Relaxed surfaces of GdBaB4C4 (P4/mbm)

Miller indices refer to the conventional cell with roughly a = 5.4 Å, c = 8.0 Å. A slab's termination, or an adsorbate's site, needn't be the most stable one. Unless it was free, the lattice is the bulk crystal's, which may come from another functional.

A (113) slab (80 B, 20 Ba, 80 C and 20 Gd atoms, net moment 3.3 μB), relaxed in r2SCAN:
200
Lattice="7.6054 0 0 0 28.084 0 0 0 26.8861" pbc="T T F"
Ba 3.801 11.967 7.961
Ba 7.602 26.011 7.961
B 5.685 1.252 8.384
C 1.899 1.693 8.363
B 1.881 15.291 8.383
C 5.701 15.734 8.364
B 2.899 0.534 8.739
B 6.701 14.575 8.739
C 4.428 0.533 8.766
C 6.957 0.522 8.752
B 0.891 0.573 8.787
C 0.624 14.573 8.766
C 3.154 14.561 8.752
B 4.693 14.614 8.788
B 1.921 6.141 8.936
B 5.723 20.183 8.937
Gd 3.759 3.007 9.037
Gd 7.561 17.049 9.038
Gd 0.05 3.021 9.06
Gd 3.852 17.062 9.062
C 0.634 5.6 9.317
C 3.204 5.596 9.332
B 1.87 13.71 9.3
C 4.436 19.64 9.316
C 7.005 19.637 9.333
B 5.674 27.754 9.299
C 5.691 13.532 9.407
C 1.888 27.576 9.407
B 4.718 5.689 9.522
B 6.728 5.692 9.515
C 5.725 6.867 9.496
B 0.914 19.729 9.523
B 2.924 19.732 9.515
C 1.921 20.906 9.498
C 5.721 4.548 10.025
B 1.914 4.799 10.009
Ba 0.009 8.678 9.964
C 1.918 18.588 10.024
B 5.716 18.839 10.008
Ba 3.808 22.719 9.961
Ba 3.788 8.54 10.126
Ba 7.59 22.582 10.121
B 5.722 12.272 10.236
C 1.906 12.486 10.199
B 1.92 26.315 10.234
C 5.709 26.527 10.195
C 4.487 11.439 10.839
C 0.684 25.482 10.837
C 1.903 3.609 10.931
B 0.844 11.474 10.87
B 2.956 11.464 10.868
C 6.93 11.469 10.909
C 5.704 17.65 10.931
C 3.127 25.511 10.907
B 4.647 25.515 10.866
B 6.759 25.507 10.867
B 5.708 3.369 10.967
B 1.905 17.41 10.967
Gd 3.815 14.029 11.308
Gd 7.583 14.007 11.261
Gd 3.781 28.049 11.258
Gd 0.014 28.072 11.309
B 5.706 10.598 11.478
B 1.904 24.64 11.476
C 4.481 2.549 11.574
C 6.931 2.544 11.581
B 0.844 2.595 11.627
B 2.961 2.591 11.617
C 1.899 10.506 11.601
C 0.677 16.59 11.575
C 3.127 16.585 11.581
B 4.646 16.636 11.627
B 6.763 16.632 11.618
C 5.702 24.547 11.598
B 5.7 1.692 12.191
B 1.896 15.734 12.192
C 1.903 1.615 12.335
Ba 7.542 5.507 12.345
C 5.705 15.656 12.336
Ba 3.738 19.549 12.346
Ba 3.866 5.486 12.368
B 1.896 9.229 12.444
C 5.696 9.375 12.374
Ba 0.062 19.528 12.368
B 5.698 23.271 12.441
C 1.893 23.417 12.371
C 0.676 8.36 13.037
C 4.478 22.403 13.036
C 6.917 22.405 13.048
C 5.699 0.45 13.081
C 3.115 8.363 13.051
B 4.646 8.382 13.075
B 6.751 8.38 13.058
C 1.896 14.493 13.083
B 0.842 22.424 13.073
B 2.948 22.422 13.056
B 1.901 0.381 13.25
B 5.703 14.422 13.252
Gd 3.794 10.953 13.448
Gd 7.596 10.952 13.44
Gd 3.794 24.994 13.438
Gd 7.596 24.995 13.446
B 1.901 7.482 13.636
B 5.703 21.525 13.634
C 5.699 7.413 13.805
B 0.842 13.524 13.813
B 2.948 13.525 13.83
C 6.917 13.542 13.838
C 1.896 21.455 13.803
C 0.676 27.587 13.849
C 3.115 27.584 13.836
B 4.646 27.566 13.811
B 6.751 27.567 13.828
C 4.478 13.544 13.85
B 5.698 12.676 14.445
B 1.896 26.718 14.442
Ba 3.866 2.377 14.518
Ba 7.542 2.356 14.541
C 1.893 12.53 14.515
Ba 0.062 16.419 14.518
Ba 3.738 16.398 14.54
C 5.705 20.291 14.55
C 5.696 26.572 14.513
C 1.903 6.248 14.551
B 5.7 6.171 14.695
B 1.896 20.213 14.694
B 0.844 5.269 15.259
B 2.961 5.272 15.269
C 4.481 5.314 15.312
C 6.931 5.319 15.305
C 5.702 11.4 15.288
B 4.646 19.311 15.259
B 6.763 19.315 15.269
C 0.677 19.357 15.311
C 3.127 19.362 15.305
C 1.899 25.442 15.285
B 1.904 11.307 15.41
B 5.706 25.349 15.408
Gd 0.014 7.875 15.577
Gd 3.781 7.898 15.628
Gd 3.815 21.919 15.578
Gd 7.583 21.94 15.625
B 5.708 4.494 15.919
B 1.905 18.538 15.92
C 1.903 4.254 15.955
C 3.127 10.436 15.979
B 4.647 10.432 16.02
B 6.759 10.44 16.019
C 0.684 10.465 16.049
C 5.704 18.298 15.955
B 0.844 24.473 16.016
B 2.956 24.483 16.018
C 4.487 24.508 16.047
C 6.93 24.478 15.977
C 5.709 9.42 16.691
B 1.92 9.632 16.652
C 1.906 23.461 16.687
B 5.722 23.675 16.651
Ba 7.59 13.365 16.765
Ba 3.788 27.407 16.76
B 1.914 3.065 16.877
C 5.721 3.315 16.861
Ba 3.808 13.228 16.926
B 5.716 17.108 16.878
C 1.918 17.359 16.862
Ba 0.009 27.269 16.922
C 5.725 0.997 17.39
B 4.718 2.175 17.364
B 6.728 2.171 17.371
C 1.921 15.041 17.388
B 0.914 16.218 17.363
B 2.924 16.215 17.371
C 1.888 8.371 17.479
C 5.691 22.415 17.48
C 0.634 2.263 17.569
C 3.204 2.267 17.554
B 5.674 8.194 17.587
C 4.436 16.307 17.57
C 7.005 16.311 17.553
B 1.87 22.238 17.586
Gd 0.05 4.842 17.826
Gd 3.759 4.856 17.849
Gd 3.852 18.886 17.824
Gd 7.561 18.899 17.848
B 5.723 15.764 17.949
B 1.921 1.722 17.95
B 0.891 7.29 18.099
B 2.899 7.329 18.147
C 4.428 7.33 18.12
C 6.957 7.341 18.134
B 4.693 21.334 18.098
C 0.624 21.374 18.12
C 3.154 21.386 18.134
B 6.701 21.372 18.147
C 1.899 6.17 18.523
B 5.685 6.611 18.502
C 5.701 20.214 18.522
B 1.881 20.656 18.503
Ba 7.602 9.936 18.925
Ba 3.801 23.98 18.925

A (212) slab (80 B, 20 Ba, 80 C and 20 Gd atoms, net moment 0.1 μB), relaxed in r2SCAN with the first 74 atoms held:
200
Lattice="12.0252 0 0 4.8101 18.9916 0 0 0 26.1683" pbc="T T F"
C 6.398 7.04 11.23
C 10.437 6.995 11.152
C 8.804 16.536 11.23
C 12.842 16.491 11.152
C 8.373 2.924 11.254
C 10.778 12.42 11.254
C 3.563 7.213 11.524
C 5.968 16.709 11.524
B 9.822 3.158 11.677
B 12.227 12.654 11.677
B 6.882 3.225 11.79
B 9.287 12.72 11.79
B 5.012 7.468 11.934
B 7.417 16.964 11.934
B 2.072 7.535 12.047
B 4.477 17.031 12.047
Ba 1.203 0.734 12.093
B 2.738 3.429 12.139
Gd 8.418 5.482 12.093
Ba 3.608 10.23 12.093
B 5.144 12.925 12.139
Gd 10.823 14.978 12.093
B 11.823 3.496 12.252
B 14.228 12.992 12.252
B 9.954 7.74 12.396
B 12.359 17.236 12.396
B 7.013 7.806 12.509
B 9.418 17.302 12.509
C 1.247 3.751 12.662
C 3.652 13.247 12.662
C 8.462 8.04 12.932
C 10.868 17.536 12.932
C 10.437 3.924 12.957
C 6.398 3.97 13.034
C 12.842 13.42 12.957
C 8.804 13.465 13.034
Ba 4.81 1.343 13.13
Gd 12.025 6.091 13.13
Ba 7.215 10.839 13.13
Gd 14.43 15.587 13.13
C 5.627 8.213 13.226
C 8.032 17.709 13.226
C 3.563 4.142 13.328
C 13.614 8.259 13.303
C 5.968 13.638 13.328
C 16.019 17.754 13.303
C 10.778 8.431 13.597
C 13.183 17.927 13.597
B 5.012 4.376 13.751
B 7.417 13.872 13.751
B 2.072 4.443 13.864
B 4.477 13.939 13.864
B 12.227 8.687 14.008
B 14.632 18.183 14.008
B 9.287 8.753 14.121
B 11.692 18.249 14.121
Ba 8.418 1.953 14.167
B 9.954 4.648 14.213
Gd 3.608 6.7 14.167
Ba 10.823 11.448 14.167
B 12.359 14.144 14.213
Gd 6.013 16.196 14.167
B 7.013 4.714 14.326
B 9.418 14.21 14.326
B 5.144 8.958 14.47
B 7.549 18.454 14.47
B 14.228 9.025 14.583
B 16.633 18.52 14.583
C 8.462 4.97 14.736
C 10.868 14.465 14.736
C 5.627 5.142 15.03
C 3.652 9.259 15.006
C 8.032 14.638 15.03
C 6.057 18.754 15.006
Ba 15.578 17.153 7.819
Ba 13.018 7.554 7.94
B 14.073 14.61 7.993
Gd 5.969 2.904 8.193
Gd 8.374 12.39 8.192
B 9.366 1.184 8.435
B 0.214 0.683 8.531
C 10.806 1.264 8.536
B 11.746 10.61 8.459
B 4.537 5.544 8.646
B 2.582 10.118 8.579
C 13.18 10.687 8.585
B 9.859 14.586 8.618
B 6.954 15.057 8.643
B 7.439 5.069 8.654
Ba 4.94 8.505 8.726
Ba 7.378 18.039 8.737
C 8.013 1.513 8.797
C 5.974 5.531 8.792
C 10.395 11.001 8.797
C 8.39 15.028 8.793
C 4.085 1.463 8.963
C 6.489 10.945 8.965
Gd 11.982 13.13 9.04
Gd 9.644 3.73 9.052
C 3.188 5.818 9.051
C 5.614 15.323 9.063
C 1.192 1.654 9.212
C 3.585 11.077 9.245
C 13.618 15.273 9.156
C 11.252 5.629 9.266
C 8.386 5.979 9.484
C 10.789 15.483 9.486
B 2.677 1.899 9.576
B 5.076 11.346 9.582
B 11.732 2.017 9.696
B 14.134 11.49 9.703
B 9.886 6.197 9.864
Ba 8.492 8.932 9.87
B 12.234 15.739 9.907
Ba 10.88 18.46 9.878
Gd 1.2 4.274 9.995
B 6.921 6.332 9.965
Gd 3.69 13.696 9.984
B 9.313 15.817 9.971
B 7.553 2.198 10.106
B 9.944 11.682 10.112
B 4.596 2.228 10.245
B 6.995 11.718 10.241
B 2.718 6.572 10.314
B 5.125 16.072 10.312
B 11.813 6.525 10.461
B 14.206 16.086 10.464
C 6.053 2.531 10.622
C 8.452 12.031 10.625
C 15.664 16.331 10.835
C 3.213 2.71 10.898
C 13.265 6.832 10.857
C 5.611 12.197 10.895
C 11.209 2.708 10.976
C 13.615 12.221 10.962
Ba 9.649 0.126 11.106
Gd 4.778 4.877 11.13
Ba 12.054 9.593 11.142
Gd 7.184 14.383 11.127
C 1.585 5.173 15.092
C 3.989 14.667 15.088
Gd 7.218 7.384 15.188
Gd 9.616 16.889 15.18
Ba 11.993 2.652 15.292
C 12.84 9.455 15.306
Ba 14.392 12.171 15.299
C 15.239 18.952 15.301
C 10.786 5.417 15.358
C 8.794 9.439 15.359
C 13.184 14.902 15.362
C 11.167 18.912 15.351
C 3.56 0.236 15.611
C 5.964 9.725 15.622
B 12.234 5.683 15.779
B 14.634 15.181 15.787
B 9.319 5.637 15.903
B 11.726 15.151 15.907
B 5.017 0.599 15.962
B 7.418 10.095 15.963
B 2.151 0.464 16.212
B 4.53 9.955 16.179
B 5.161 5.785 16.3
B 2.127 5.975 16.35
Gd 10.801 7.811 16.318
B 7.553 15.304 16.292
B 4.53 15.473 16.346
Gd 13.22 17.376 16.3
B 6.993 0.866 16.518
B 12.31 10.146 16.533
B 9.359 10.354 16.526
B 9.905 0.728 16.601
Ba 3.536 3.135 16.648
Ba 5.898 12.62 16.644
C 5.755 1.757 16.718
C 8.132 11.257 16.734
C 3.59 6.155 16.819
C 12.853 6.689 16.832
C 5.993 15.656 16.809
C 15.252 16.179 16.829
C 8.428 0.863 16.872
C 8.756 6.392 17.103
C 10.794 10.404 17.076
C 11.141 15.92 17.081
Gd 2.355 8.457 17.168
Gd 4.732 17.997 17.153
C 3.832 10.623 17.339
C 1.554 1.135 17.418
Ba 9.81 13.227 17.446
Ba 7.631 3.53 17.527
C 10.933 1.259 17.61
C 6.05 6.421 17.604
B 7.488 6.529 17.65
C 8.45 15.997 17.587
B 9.89 16.126 17.643
B 4.638 6.567 17.723
B 7.035 16.125 17.697
B 12.282 1.441 17.918
C 13.221 10.737 17.93
B 14.658 10.913 17.949
B 11.805 10.778 18.039

A (210) slab (80 B, 20 Ba, 80 C and 20 Gd atoms), relaxed in r2SCAN:
200
Lattice="12.0252 0 0 0 16.3748 0 0 0 27.8252" pbc="T T F"
Ba 11.964 12.279 7.905
Gd 0.256 8.201 8.112
B 9.781 1.735 8.453
B 6.908 1.808 8.54
B 6.908 14.534 8.548
B 9.77 14.549 8.495
C 8.353 1.784 8.643
B 6.998 6.494 8.594
B 9.76 7.369 8.584
B 9.764 9.168 8.573
B 6.997 9.963 8.613
C 8.433 6.581 8.726
C 8.438 9.942 8.733
C 8.351 14.546 8.652
Ba 3.258 4.08 8.77
Ba 3.677 12.258 8.897
C 5.601 1.789 9.074
C 5.657 6.423 9.082
C 1.618 9.887 9.144
C 5.666 9.976 9.113
C 5.63 14.561 9.114
Gd 3.493 0.095 9.168
C 1.695 1.665 9.163
C 1.655 6.668 9.171
Gd 3.643 8.188 9.204
C 1.572 13.998 9.242
C 10.839 1.739 9.423
C 10.819 6.605 9.467
C 10.823 9.947 9.478
C 10.811 14.47 9.499
B 0.298 1.727 9.861
B 0.252 6.491 9.96
B 0.253 9.965 9.997
B 0.249 14.428 9.972
B 9.282 1.785 10.082
B 9.316 6.387 10.066
B 9.317 10.096 10.085
B 9.265 14.539 10.116
Ba 7.223 4.137 10.219
Ba 7.241 12.265 10.315
Gd 7.159 0.003 10.372
Gd 7.24 8.213 10.448
B 5.091 1.828 10.526
B 5.144 6.38 10.525
B 5.073 14.589 10.539
B 2.184 1.79 10.648
B 2.21 6.43 10.637
B 2.202 10.01 10.632
B 5.143 10 10.553
B 2.171 14.415 10.635
C 3.662 6.425 11.136
C 3.652 9.974 11.14
C 3.61 14.642 11.129
C 3.631 1.77 11.153
Ba 10.902 4.11 11.279
C 0.784 1.77 11.448
Gd 10.868 0.001 11.474
C 8.797 1.788 11.511
C 0.827 6.363 11.465
C 8.831 6.396 11.542
C 0.83 10.018 11.496
C 0.787 14.612 11.483
C 8.779 14.599 11.539
Gd 10.83 8.208 11.572
C 8.829 9.996 11.564
Ba 10.84 12.255 11.569
C 5.952 1.807 11.888
C 5.974 6.38 11.914
C 5.964 10.014 11.937
C 5.928 14.614 11.907
B 7.413 1.814 12.348
B 7.439 6.366 12.377
B 7.429 10.027 12.397
B 7.389 14.592 12.371
B 4.468 1.795 12.519
B 4.483 6.4 12.526
B 4.468 10.002 12.544
B 4.444 14.615 12.526
Ba 2.436 4.103 12.679
Gd 2.389 8.202 12.742
Ba 2.393 12.277 12.718
Gd 2.366 16.362 12.699
B 0.314 1.821 12.885
B 0.347 6.364 12.913
B 0.346 10.003 12.947
B 0.31 14.579 12.925
B 9.423 1.798 13.004
B 9.448 6.379 13.027
B 9.41 14.597 13.034
B 9.437 9.992 13.059
C 10.859 1.792 13.493
C 10.889 6.387 13.518
C 10.849 14.594 13.526
C 10.882 9.987 13.553
C 8.044 1.792 13.83
C 8.026 14.606 13.849
Gd 6.015 0.013 13.915
Ba 6.027 4.106 13.898
C 8.063 6.404 13.857
Gd 6.015 8.201 13.909
C 8.046 9.985 13.87
Ba 6.003 12.294 13.927
C 3.984 1.798 13.954
C 4.004 6.42 13.976
C 3.987 9.98 13.994
C 3.967 14.591 13.967
C 1.149 1.8 14.272
C 1.181 6.406 14.298
C 1.171 9.979 14.331
C 1.141 14.575 14.306
B 2.593 1.805 14.765
B 2.62 6.41 14.79
B 2.607 9.985 14.821
B 2.583 14.567 14.797
B 11.684 1.815 14.877
B 11.72 6.391 14.899
B 11.716 10.009 14.94
B 11.684 14.552 14.912
Gd 9.641 0.015 15.083
Ba 9.637 4.089 15.106
Gd 9.665 8.175 15.126
Ba 9.594 12.291 15.145
B 7.562 1.814 15.281
B 7.587 6.428 15.299
B 7.562 9.983 15.305
B 7.547 14.587 15.299
B 4.601 1.84 15.427
B 4.592 14.553 15.447
B 4.641 6.404 15.454
B 4.618 10.002 15.477
C 6.067 1.826 15.888
C 6.102 6.427 15.918
C 6.079 9.995 15.936
C 6.056 14.567 15.91
Gd 1.201 0.021 16.254
C 3.202 1.809 16.261
C 11.201 1.83 16.329
Ba 1.19 4.068 16.256
C 3.251 6.413 16.286
C 11.243 6.424 16.341
C 3.233 9.974 16.314
C 3.199 14.583 16.283
Gd 1.162 8.188 16.351
C 11.246 9.957 16.377
C 11.204 14.551 16.359
Ba 1.128 12.298 16.546
C 8.378 1.786 16.685
C 8.42 6.455 16.696
C 8.399 9.957 16.672
C 8.368 14.612 16.689
B 9.828 1.822 17.193
B 9.859 6.228 17.189
B 9.846 9.978 17.177
B 9.821 14.618 17.187
B 6.887 1.811 17.272
B 6.957 6.402 17.285
B 6.939 10.016 17.299
B 6.886 14.568 17.299
Gd 4.79 0.026 17.376
Ba 4.789 4.078 17.51
Gd 4.871 8.19 17.452
Ba 4.806 12.325 17.605
B 2.713 1.91 17.74
B 2.765 6.352 17.709
B 2.749 9.972 17.742
B 11.777 1.777 17.828
B 2.714 14.573 17.758
B 11.781 6.243 17.853
B 11.779 14.678 17.864
B 11.732 9.914 17.964
C 1.208 1.76 18.346
C 1.219 6.285 18.326
C 1.191 9.925 18.402
C 1.212 14.792 18.357
Gd 8.388 0 18.622
C 10.458 5.813 18.583
C 10.413 1.698 18.682
C 6.364 1.786 18.712
C 6.4 6.374 18.71
Gd 8.538 8.281 18.657
C 10.335 9.852 18.662
C 6.43 9.977 18.75
C 6.374 14.61 18.743
C 10.375 14.855 18.653
Ba 8.352 4.07 18.926
C 3.593 1.756 19.092
Ba 8.77 12.267 19.054
C 3.598 14.767 19.099
B 5.033 1.775 19.211
C 3.679 6.36 19.172
C 3.678 9.97 19.181
B 5.033 14.681 19.23
B 2.271 15.556 19.241
B 2.266 0.981 19.251
B 5.123 6.349 19.277
B 2.26 6.364 19.329
B 5.123 9.995 19.284
B 2.25 9.921 19.371
Gd 11.776 0.014 19.713
Ba 0.066 4.092 19.918
